Triclinic Ag3AuAl4S2Te6 from first principles

This crystal was modelled from Ag2Al2STe3 (C2; itself a constructed crystal) by rearranging the S and Te atoms into a pattern of space group P1, then replacing 25% of the Ag by Au in an ordered pattern.

How was it computed?
The geometry is from PBEsol (VASP, 450 eV cutoff). Single-point runs followed with the hybrid HSE06 (VASP).

Computing times, on virtual CPUs of a shared Intel Xeon server
Method | k-points | One run
PBEsol (VASP) | 4×4×3 | not given
r2SCAN (GPAW) | 4×4×3 | 23 min on 8 CPUs
HSE12 (VASP) | 2×2×2 | not given
HSE06 (VASP) | 3×3×2 | not given
One run is the wall time to compute the 16-atom cell from scratch, at fixed geometry with those k-points, plus any analysis of its bands, orbitals and charges, which differs between methods. Semilocal runs correct the energies, forces and stresses of HSE06 (VASP) for a coarse k-mesh, and a single run's time leaves them out.

Spin-orbit coupling is left out of the properties listed below, though the crystal holds Te. The formation energy's elemental references include the S8 molecule. The HSE06 k-mesh is coarse, which can put its gap about 0.05 eV off.

Where are the atoms?
The crystal is triclinic (P1). Its primitive cell in extended XYZ format, in Å:
16
Lattice="3.7296 -2.9646 5.4012 6.645 3.1122 -0.0028 -2.7655 6.0604 5.4613" pbc="T T T"
Al 4.564 5.919 7.43
Al 0.75 2.813 1.971
Al 3.163 0.021 3.218
Al 6.959 3.145 8.697
Te 2.429 4.539 8.093
Te 5.259 4.58 2.689
Te 3.828 1.383 5.361
Te 3.885 7.475 5.44
Te 7.88 1.5 3.943
Te 1.28 4.464 3.973
Au -0.737 6.101 4.927
Ag 5.884 3.154 4.929
Ag 4.439 2.813 0.762
Ag 1.619 2.774 6.148
S 2.505 1.4 1.498
S 6.327 4.527 6.982

What is known of its stability?
At 0 K, the machine-learned potential PET-OMAD-S+D3(BJ) finds no imaginary vibration at the zone centre.

What does the calculation predict?
Property | Method and value
Band gap (eV) | PBEsol gives 0.80, HSE06 gives 1.77
Formation energy (eV/atom) | PBEsol gives −0.367
Volume per atom (Å³) | PBEsol gives 27.19

In PBEsol the gap is direct in this ordered cell; the valence edge is mainly Te p and Ag d.